Relaxed structures: Fm-3m InTe(100) on P63mc AlN(0001)A

5 cells of InTe(100) on 12 of AlN(0001)A, with [001] along [11-20]; the film is strained by +4.0% and +0.1% in the plane and −0.9% along its normal. The learned potential PET-MAD placed the film on the substrate, for up to three pairs of terminations. DFT then relaxed up to 6 Å on each side of the interface, with the rest of the substrate held and the rest of the film rigid, and the same atoms of each slab alone.

The interface (108 Al, 20 In, 108 N and 20 Te atoms), relaxed in r2SCAN+rVV10:
256
Lattice="6.2031 0 0 -3.1016 16.1163 0 0 0 48" pbc="T T F"
Al 4.652 2.683 7.367
Al 1.55 8.056 7.367
Al -1.551 13.428 7.367
N 4.652 1.018 8.209
N -0.111 3.517 8.212
N 3.21 3.516 8.211
N 1.55 6.39 8.209
N 0.108 8.888 8.211
N 2.991 8.889 8.212
N -1.551 11.762 8.209
N -0.111 14.261 8.212
N 3.21 14.26 8.211
N 1.548 0.893 8.453
N 4.65 6.265 8.453
N 1.548 11.637 8.453
Al 1.549 4.474 8.611
Al -1.552 9.846 8.611
Al 1.549 15.218 8.611
Al 0.085 1.739 8.969
Al 3.015 1.738 8.969
Al 4.651 4.575 8.969
Al -0.086 7.11 8.969
Al 3.187 7.111 8.969
Al 1.55 9.947 8.969
Al 0.085 12.483 8.969
Al 3.015 12.482 8.969
Al -1.552 15.319 8.969
N 1.549 4.475 10.626
N -1.553 9.847 10.626
N 1.549 15.219 10.626
N -0.009 1.795 10.832
N 3.11 1.794 10.833
N 4.651 4.465 10.833
N 0.009 7.166 10.833
N 3.092 7.167 10.832
N 1.549 9.837 10.833
N -0.009 12.539 10.832
N 3.11 12.538 10.833
N -1.552 15.209 10.833
Al 1.55 0.893 11.386
Al 4.651 0.88 11.369
Al 0.01 3.589 11.368
Al 3.088 3.586 11.366
Al 1.55 6.252 11.369
Al 4.652 6.265 11.386
Al -0.013 8.958 11.366
Al 3.112 8.961 11.368
Al -1.552 11.624 11.369
Al 1.55 11.638 11.386
Al 0.01 14.333 11.368
Al 3.088 14.33 11.366
N 1.551 0.895 13.263
N 4.652 0.895 13.263
N 0 3.581 13.263
N 3.102 3.581 13.263
N 1.551 6.267 13.263
N 4.652 6.267 13.263
N 0 8.954 13.263
N 3.102 8.954 13.263
N -1.551 11.64 13.263
N 1.551 11.64 13.263
N 0 14.326 13.263
N 3.102 14.326 13.263
Al 0 1.791 13.851
Al 3.102 1.791 13.851
Al 1.551 4.477 13.851
Al 4.652 4.477 13.851
Al 0 7.163 13.851
Al 3.102 7.163 13.851
Al -1.551 9.849 13.851
Al 1.551 9.849 13.851
Al 0 12.535 13.851
Al 3.102 12.535 13.851
Al -1.551 15.221 13.851
Al 1.551 15.221 13.851
N 0 1.791 15.748
N 3.102 1.791 15.748
N 1.551 4.477 15.748
N 4.652 4.477 15.748
N 0 7.163 15.748
N 3.102 7.163 15.748
N -1.551 9.849 15.748
N 1.551 9.849 15.748
N 0 12.535 15.748
N 3.102 12.535 15.748
N -1.551 15.221 15.748
N 1.551 15.221 15.748
Al 1.551 0.895 16.337
Al 4.652 0.895 16.337
Al 0 3.581 16.337
Al 3.102 3.581 16.337
Al 1.551 6.267 16.337
Al 4.652 6.267 16.337
Al 0 8.954 16.337
Al 3.102 8.954 16.337
Al -1.551 11.64 16.337
Al 1.551 11.64 16.337
Al 0 14.326 16.337
Al 3.102 14.326 16.337
N 1.551 0.895 18.234
N 4.652 0.895 18.234
N 0 3.581 18.234
N 3.102 3.581 18.234
N 1.551 6.267 18.234
N 4.652 6.267 18.234
N 0 8.954 18.234
N 3.102 8.954 18.234
N -1.551 11.64 18.234
N 1.551 11.64 18.234
N 0 14.326 18.234
N 3.102 14.326 18.234
Al 0 1.791 18.823
Al 3.102 1.791 18.823
Al 1.551 4.477 18.823
Al 4.652 4.477 18.823
Al 0 7.163 18.823
Al 3.102 7.163 18.823
Al -1.551 9.849 18.823
Al 1.551 9.849 18.823
Al 0 12.535 18.823
Al 3.102 12.535 18.823
Al -1.551 15.221 18.823
Al 1.551 15.221 18.823
N 0 1.791 20.72
N 3.102 1.791 20.72
N 1.551 4.477 20.72
N 4.652 4.477 20.72
N 0 7.163 20.72
N 3.102 7.163 20.72
N -1.551 9.849 20.72
N 1.551 9.849 20.72
N 0 12.535 20.72
N 3.102 12.535 20.72
N -1.551 15.221 20.72
N 1.551 15.221 20.72
Al 1.551 0.895 21.309
Al 4.652 0.895 21.309
Al 0 3.581 21.309
Al 3.102 3.581 21.309
Al 1.551 6.267 21.309
Al 4.652 6.267 21.309
Al 0 8.954 21.309
Al 3.102 8.954 21.309
Al -1.551 11.64 21.309
Al 1.551 11.64 21.309
Al 0 14.326 21.309
Al 3.102 14.326 21.309
N 1.551 0.895 23.206
N 4.652 0.895 23.206
N 0 3.581 23.206
N 3.102 3.581 23.206
N 1.551 6.267 23.206
N 4.652 6.267 23.206
N 0 8.954 23.206
N 3.102 8.954 23.206
N -1.551 11.64 23.206
N 1.551 11.64 23.206
N 0 14.326 23.206
N 3.102 14.326 23.206
Al 0.001 1.785 23.79
Al 3.102 1.795 23.806
Al 1.556 4.477 23.808
Al 4.648 4.476 23.807
Al 0.001 7.162 23.803
Al 3.102 7.165 23.809
Al -1.553 9.85 23.797
Al 1.55 9.848 23.793
Al -0.004 12.54 23.801
Al 3.104 12.531 23.778
Al -1.541 15.219 23.789
Al 1.541 15.22 23.786
N 0.009 1.771 25.679
N 3.105 1.805 25.713
N 1.564 4.475 25.718
N 4.648 4.476 25.72
N 0.003 7.157 25.707
N 3.104 7.169 25.72
N -1.564 9.849 25.688
N 1.538 9.852 25.684
N -0.01 12.539 25.701
N 3.104 12.531 25.654
N -1.524 15.217 25.675
N 1.525 15.217 25.666
Al 1.555 11.652 26.231
Al 3.093 14.341 26.2
Al 1.561 0.876 26.263
Al 4.656 0.871 26.279
Al 0.011 3.562 26.271
Al 3.101 3.582 26.347
Al 1.555 6.263 26.319
Al 4.656 6.27 26.297
Al -0.02 8.964 26.286
Al 3.092 8.978 26.305
Al -1.564 11.631 26.288
Al 0.01 14.32 26.334
N 3.121 14.343 28.022
N 4.659 0.925 28.146
N -0.043 3.49 28.131
N 1.572 11.683 28.126
N 1.573 0.845 28.176
N 1.568 6.343 28.219
N 4.665 6.269 28.23
N 0.023 8.946 28.158
N 2.992 8.968 28.195
N -1.589 11.707 28.173
N 3.191 3.53 28.309
N -0.074 14.248 28.275
Al 3.102 12.625 28.633
Al 0.007 1.731 28.684
Al 1.488 9.91 28.719
Al -0.016 12.465 28.75
Al -1.61 15.156 28.733
Al 3.128 1.72 28.768
Al 4.729 4.462 28.759
Al 0.024 7.213 28.759
Al 3.108 7.207 28.766
In 1.525 4.464 29.24
In -1.584 9.853 29.319
In 1.549 15.207 29.309
Te 0.352 11.018 31.086
Te 3.411 13.89 31.081
Te 3.175 0.897 31.291
Te -0.344 4.517 31.327
Te 3.284 7.859 31.341
In 0.015 1.448 31.421
In 0.14 7.543 31.473
Te 0.108 1.168 34.261
Te 3.221 4.39 34.339
Te 0.15 7.678 34.322
In 3.232 13.867 34.323
In 0.119 11.011 34.4
In 3.214 1.228 34.456
In 0.144 4.394 34.529
In 3.249 7.504 34.463
Te 3.234 10.804 34.483
Te 0.133 14.107 34.476
Te 3.22 1.174 37.54
Te 0.119 4.397 37.54
Te 3.22 7.62 37.54
Te 0.119 10.843 37.54
Te 3.22 14.067 37.54
In 0.118 1.181 37.705
In 3.22 4.404 37.705
In 0.118 7.627 37.705
In 3.22 10.85 37.705
In 0.118 14.074 37.705
In 3.22 1.181 40.558
In 0.119 4.404 40.558
In 3.22 7.627 40.558
In 0.119 10.851 40.558
In 3.22 14.074 40.558
Te 0.118 1.177 40.783
Te 3.22 4.401 40.783
Te 0.118 7.624 40.783
Te 3.22 10.847 40.783
Te 0.118 14.07 40.783

The strained slab of Fm-3m InTe(100) alone (20 In and 20 Te atoms), relaxed in r2SCAN+rVV10:
40
Lattice="6.2031 0 0 -3.1016 16.1163 0 0 0 23.04" pbc="T T F"
Te 3.211 1.159 6.744
Te 0.109 4.382 6.744
Te 3.211 7.605 6.744
Te 0.109 10.829 6.744
Te 3.211 14.052 6.744
In 0.109 1.159 7.015
In 3.211 4.382 7.015
In 0.109 7.606 7.015
In 3.211 10.829 7.015
In 0.109 14.052 7.015
In 3.209 1.157 9.803
In 0.107 4.381 9.803
In 3.209 7.604 9.803
In 0.107 10.827 9.803
In 3.209 14.051 9.803
Te 0.107 1.157 9.979
Te 3.209 4.381 9.979
Te 0.107 7.604 9.979
Te 3.209 10.827 9.979
Te 0.107 14.051 9.979
Te 3.205 1.16 13.04
Te 0.104 4.383 13.04
Te 3.205 7.607 13.04
Te 0.104 10.83 13.04
Te 3.205 14.053 13.04
In 0.103 1.167 13.205
In 3.205 4.391 13.205
In 0.103 7.614 13.205
In 3.205 10.837 13.205
In 0.103 14.06 13.205
In 3.205 1.167 16.058
In 0.104 4.391 16.058
In 3.206 7.614 16.058
In 0.104 10.837 16.058
In 3.206 14.06 16.058
Te 0.103 1.164 16.283
Te 3.205 4.387 16.283
Te 0.103 7.611 16.283
Te 3.205 10.834 16.283
Te 0.103 14.057 16.283

The interface (108 Al, 20 In, 108 N and 20 Te atoms), relaxed in r2SCAN+rVV10:
256
Lattice="6.2031 0 0 -3.1016 16.1163 0 0 0 46.08" pbc="T T F"
N 1.55 0.866 6.78
N -0.026 3.592 6.78
N 3.122 3.594 6.777
N 4.652 6.238 6.78
N 0.02 8.966 6.777
N 3.076 8.964 6.78
N 1.55 11.61 6.78
N -0.026 14.336 6.78
N 3.122 14.338 6.777
Al 4.651 4.475 7.227
Al 1.549 9.847 7.227
Al -1.552 15.219 7.227
Al 0.213 1.912 7.313
Al 2.885 1.915 7.312
Al 1.548 4.227 7.312
Al -0.216 7.287 7.312
Al 3.315 7.284 7.313
Al -1.553 9.599 7.312
Al 0.213 12.656 7.313
Al 2.885 12.659 7.312
Al 1.548 14.971 7.312
N -0.023 1.776 9.168
N 3.123 1.777 9.166
N 1.55 4.501 9.166
N 4.652 4.476 9.195
N 0.022 7.149 9.166
N 3.079 7.149 9.168
N 1.55 9.848 9.195
N -1.552 9.873 9.166
N -0.023 12.521 9.168
N 3.123 12.521 9.166
N -1.551 15.22 9.195
N 1.55 15.245 9.166
Al 1.55 0.866 9.742
Al -0.026 3.595 9.741
Al 3.126 3.595 9.742
Al 4.652 6.238 9.742
Al 0.024 8.967 9.742
Al 3.076 8.967 9.741
Al 1.55 11.611 9.742
Al -0.026 14.339 9.741
Al 3.126 14.339 9.742
Al 4.651 0.894 9.767
Al 1.55 6.266 9.767
Al -1.552 11.638 9.767
N 1.551 0.895 11.638
N 4.652 0.895 11.638
N 0 3.581 11.638
N 3.102 3.581 11.638
N 1.551 6.267 11.638
N 4.652 6.267 11.638
N 0 8.954 11.638
N 3.102 8.954 11.638
N -1.551 11.64 11.638
N 1.551 11.64 11.638
N 0 14.326 11.638
N 3.102 14.326 11.638
Al 0 1.791 12.227
Al 3.102 1.791 12.227
Al 1.551 4.477 12.227
Al 4.652 4.477 12.227
Al 0 7.163 12.227
Al 3.102 7.163 12.227
Al -1.551 9.849 12.227
Al 1.551 9.849 12.227
Al 0 12.535 12.227
Al 3.102 12.535 12.227
Al -1.551 15.221 12.227
Al 1.551 15.221 12.227
N 0 1.791 14.124
N 3.102 1.791 14.124
N 1.551 4.477 14.124
N 4.652 4.477 14.124
N 0 7.163 14.124
N 3.102 7.163 14.124
N -1.551 9.849 14.124
N 1.551 9.849 14.124
N 0 12.535 14.124
N 3.102 12.535 14.124
N -1.551 15.221 14.124
N 1.551 15.221 14.124
Al 1.551 0.895 14.713
Al 4.652 0.895 14.713
Al 0 3.581 14.713
Al 3.102 3.581 14.713
Al 1.551 6.267 14.713
Al 4.652 6.267 14.713
Al 0 8.954 14.713
Al 3.102 8.954 14.713
Al -1.551 11.64 14.713
Al 1.551 11.64 14.713
Al 0 14.326 14.713
Al 3.102 14.326 14.713
N 1.551 0.895 16.61
N 4.652 0.895 16.61
N 0 3.581 16.61
N 3.102 3.581 16.61
N 1.551 6.267 16.61
N 4.652 6.267 16.61
N 0 8.954 16.61
N 3.102 8.954 16.61
N -1.551 11.64 16.61
N 1.551 11.64 16.61
N 0 14.326 16.61
N 3.102 14.326 16.61
Al 0 1.791 17.199
Al 3.102 1.791 17.199
Al 1.551 4.477 17.199
Al 4.652 4.477 17.199
Al 0 7.163 17.199
Al 3.102 7.163 17.199
Al -1.551 9.849 17.199
Al 1.551 9.849 17.199
Al 0 12.535 17.199
Al 3.102 12.535 17.199
Al -1.551 15.221 17.199
Al 1.551 15.221 17.199
N 0 1.791 19.096
N 3.102 1.791 19.096
N 1.551 4.477 19.096
N 4.652 4.477 19.096
N 0 7.163 19.096
N 3.102 7.163 19.096
N -1.551 9.849 19.096
N 1.551 9.849 19.096
N 0 12.535 19.096
N 3.102 12.535 19.096
N -1.551 15.221 19.096
N 1.551 15.221 19.096
Al 1.551 0.895 19.685
Al 4.652 0.895 19.685
Al 0 3.581 19.685
Al 3.102 3.581 19.685
Al 1.551 6.267 19.685
Al 4.652 6.267 19.685
Al 0 8.954 19.685
Al 3.102 8.954 19.685
Al -1.551 11.64 19.685
Al 1.551 11.64 19.685
Al 0 14.326 19.685
Al 3.102 14.326 19.685
N 1.551 0.895 21.582
N 4.652 0.895 21.582
N 0 3.581 21.582
N 3.102 3.581 21.582
N 1.551 6.267 21.582
N 4.652 6.267 21.582
N 0 8.954 21.582
N 3.102 8.954 21.582
N -1.551 11.64 21.582
N 1.551 11.64 21.582
N 0 14.326 21.582
N 3.102 14.326 21.582
Al 0 1.791 22.17
Al 3.102 1.791 22.17
Al 1.551 4.477 22.17
Al 4.652 4.477 22.17
Al 0 7.163 22.17
Al 3.102 7.163 22.17
Al -1.551 9.849 22.17
Al 1.551 9.849 22.17
Al 0 12.535 22.17
Al 3.102 12.535 22.17
Al -1.551 15.221 22.17
Al 1.551 15.221 22.17
N 0 1.79 24.076
N 3.115 1.795 24.077
N 1.545 4.484 24.08
N 4.658 4.478 24.083
N -0.025 7.167 24.078
N 3.083 7.16 24.07
N -1.562 9.844 24.059
N 1.537 9.854 24.083
N 0.018 12.541 24.053
N 3.089 12.535 24.071
N -1.535 15.209 24.066
N 1.571 15.227 24.087
Al 1.558 0.889 24.627
Al 3.088 8.947 24.642
Al -1.539 11.649 24.585
Al 4.661 0.897 24.684
Al 0.006 3.576 24.68
Al 3.099 3.594 24.652
Al 1.527 6.279 24.668
Al 4.627 6.268 24.674
Al -0.017 8.954 24.651
Al 1.542 11.642 24.677
Al 0.02 14.322 24.659
Al 3.122 14.321 24.659
N -1.521 11.657 26.431
N 1.572 0.874 26.493
N 3.083 8.96 26.536
N 4.65 0.882 26.631
N 0.01 3.559 26.596
N 3.094 3.599 26.558
N 1.485 6.314 26.566
N 4.587 6.263 26.589
N -0.043 8.978 26.572
N 1.538 11.638 26.628
N 0.048 14.312 26.554
N 3.153 14.293 26.584
Al 3.071 1.802 27.09
Al 4.654 4.462 27.143
Al 1.533 9.826 27.14
Al -1.598 9.901 27.053
Al 3.148 12.475 27.095
Al -1.497 15.235 27.15
Al 0.046 1.742 27.214
Al 1.535 4.514 27.179
Al -0.078 7.184 27.178
Al 3.035 7.193 27.233
Al -0.044 12.538 27.211
Al 1.593 15.178 27.153
N 0.302 1.353 28.985
N -0.489 12.487 29.03
N 2.917 7.337 29.111
Te -2.12 11.114 29.448
Te 2.126 2.056 29.635
Te 1.805 9.063 29.734
In -1.083 14.624 29.749
Te 4.757 4.345 29.818
In 1.93 5.353 29.756
In -1.15 7.403 29.767
Te 1.962 14.623 29.813
In 4.951 1.38 30.381
In 0.976 11.892 30.518
Te 1.79 5.057 32.643
Te -1.283 8.08 32.572
Te -1.164 14.572 32.647
In 1.822 8.166 33.029
In -1.268 11.331 33
In 1.917 1.734 33.068
In 4.926 4.972 33.072
In 1.924 14.613 33.143
Te 5.023 1.684 33.151
Te 1.907 11.39 33.335
Te 1.903 1.694 36.133
Te 5.004 4.917 36.133
Te 1.903 8.14 36.133
Te -1.199 11.364 36.133
Te 1.903 14.587 36.133
In 5.004 1.701 36.298
In 1.902 4.924 36.298
In -1.199 8.148 36.298
In 1.902 11.371 36.298
In -1.199 14.594 36.298
In 1.903 1.701 39.151
In 5.005 4.924 39.151
In 1.903 8.148 39.151
In -1.198 11.371 39.151
In 1.903 14.594 39.151
Te 5.004 1.698 39.377
Te 1.902 4.921 39.377
Te -1.199 8.144 39.377
Te 1.902 11.368 39.377
Te -1.199 14.591 39.377
